Relaxed surfaces of TeIn4P4Zn (R3m)

Miller indices refer to the conventional cell with roughly a = 4.2 Å, c = 52.2 Å. A slab's termination, or an adsorbate's site, needn't be the most stable one. Unless it was free, the lattice is the bulk crystal's, which may come from another functional.

A (0001) slab (4 In, 4 P, 1 Te and 1 Zn atoms), relaxed in r2SCAN with the first 3 atoms held:
10
Lattice="4.1702 0 0 -2.0851 3.6115 0 0 0 28.678" pbc="T T F"
In 0 2.408 12.004
P 0 2.408 14.517
In 0 0 15.425
Te 0 0 7.153
In 2.085 1.204 8.596
P 2.085 1.204 11.091
P 0 0 17.929
In 2.085 1.204 18.863
P 2.085 1.204 21.395
Zn 0 2.408 21.495
